Relaxed structures from a DFT study of the aqueous cleavage of the Si-Si bond of Si(SiH3)2(OH)-SiH3 (a cluster model of silicon) by HF; 4 further explicit waters

They can include metastable forms and fragments. Learned potentials proposed many of the starting structures.

The reactants' complex (1 F, 19 H, 5 O and 4 Si atoms, singlet), relaxed in B3LYP-D4 in a continuum of water:
29
pbc="F F F"
O -0.576 0.406 -0.785
Si -0.365 -1.205 -1.192
Si -2.425 -2.346 -1.173
Si 1.116 -2.28 0.291
Si 0.553 -1.226 -3.353
F 2.69 1.493 1.319
O -0.633 3.738 0.863
O -1.354 1.179 1.641
O 0.837 0.563 3.097
O 1.3 2.339 -0.423
H -0.955 0.623 0.112
H -3.038 -2.303 0.182
H -3.382 -1.739 -2.137
H -2.212 -3.77 -1.549
H 0.587 -2.271 1.682
H 2.446 -1.614 0.296
H 1.297 -3.695 -0.132
H 0.773 -2.634 -3.777
H -0.362 -0.573 -4.328
H 1.857 -0.512 -3.379
H 2.086 1.868 0.539
H -1.007 2.909 1.244
H -0.356 4.267 1.627
H -2.172 0.866 2.057
H 1.562 0.841 2.495
H -0.608 0.899 2.237
H 0.959 -0.391 3.216
H 0.673 2.974 0.019
H 0.707 1.592 -0.692

The products' complex (1 F, 19 H, 5 O and 4 Si atoms, singlet), relaxed in B3LYP-D4 in a continuum of water:
29
pbc="F F F"
O -0.59 0.894 0.127
Si -1.732 0.815 1.301
Si -0.667 1.132 3.376
Si -3.104 -1.093 1.074
Si 0.883 -2.243 0.189
F -2.736 2.103 1.109
O 2.027 1.637 0.439
O 1.303 -0.255 -3.48
O 3.187 0.999 -1.956
O -1.1 0.164 -2.317
H 0.636 -1.708 1.548
H -1.688 1.155 4.456
H 0.289 0.027 3.639
H 0.066 2.426 3.376
H -2.413 -2.281 1.636
H -3.407 -1.34 -0.361
H -4.377 -0.885 1.811
H 1.423 -3.622 0.301
H -0.39 -2.284 -0.569
H 1.864 -1.391 -0.52
H 1.084 1.365 0.342
H 2.785 1.253 -1.086
H -1.552 -0.694 -2.298
H 1.996 0.225 -2.956
H 2.386 1.046 1.118
H 1.345 0.128 -4.369
H -0.794 0.605 -0.822
H -0.23 -0.008 -2.769
H 3.505 1.83 -2.34

An intermediate (1 F, 19 H, 5 O and 4 Si atoms, singlet), relaxed in B3LYP-D4 in a continuum of water:
29
pbc="F F F"
O -0.837 0.716 -0.522
Si -1.697 -0.766 0.209
Si -3.047 0.482 1.675
Si 0.316 -1.683 1.004
Si -2.589 -1.511 -1.837
F -2.474 -2.275 0.96
O 0.838 2.134 0.976
O 4.374 -0.06 0.465
O 1.176 0.409 -2.235
O 2.743 1.631 -0.639
H -1.442 1.341 -0.951
H -2.989 1.957 1.453
H -4.483 0.086 1.577
H -2.648 0.248 3.094
H 0.249 -1.87 2.483
H 0.533 -3.038 0.421
H 1.552 -0.897 0.73
H -2.416 -0.552 -2.967
H -4.049 -1.797 -1.731
H -1.945 -2.79 -2.261
H 3.389 0.984 -0.195
H 0.132 1.641 0.46
H 2.034 1.902 0.066
H 3.841 -0.716 0.944
H 0.555 3.061 0.994
H 0.371 0.458 -1.639
H 2.198 1.1 -1.341
H 4.945 0.342 1.14
H 1.372 -0.536 -2.333

An intermediate (1 F, 19 H, 5 O and 4 Si atoms, singlet), relaxed in B3LYP-D4 in a continuum of water:
29
pbc="F F F"
O -0.664 -0.182 0.686
Si 0.534 0.829 1.176
Si 2.041 -0.23 2.649
Si -0.481 2.822 1.898
Si 0.19 -3.288 0.794
F 1.433 1.239 -0.154
O 0.524 2.34 -2.606
O -0.99 0.274 -2.929
O 0.572 -1.617 -2.184
O -2.666 0.477 -1.015
H -0.419 -1.181 0.587
H 3.009 0.778 3.158
H 1.29 -0.793 3.799
H 2.791 -1.313 1.965
H -1.308 2.548 3.102
H 0.553 3.832 2.239
H -1.35 3.358 0.817
H -0.801 -4.417 0.569
H 1.464 -4.005 0.383
H 0.342 -3.404 2.301
H 0.934 2.145 -1.742
H -2.035 0.219 -0.297
H 0.026 3.162 -2.471
H -0.388 -0.511 -2.647
H -1.728 0.346 -2.212
H 0.535 -2.408 -2.745
H 0.372 -1.939 -1.267
H -3.364 -0.198 -1.007
H -0.418 1.117 -2.845
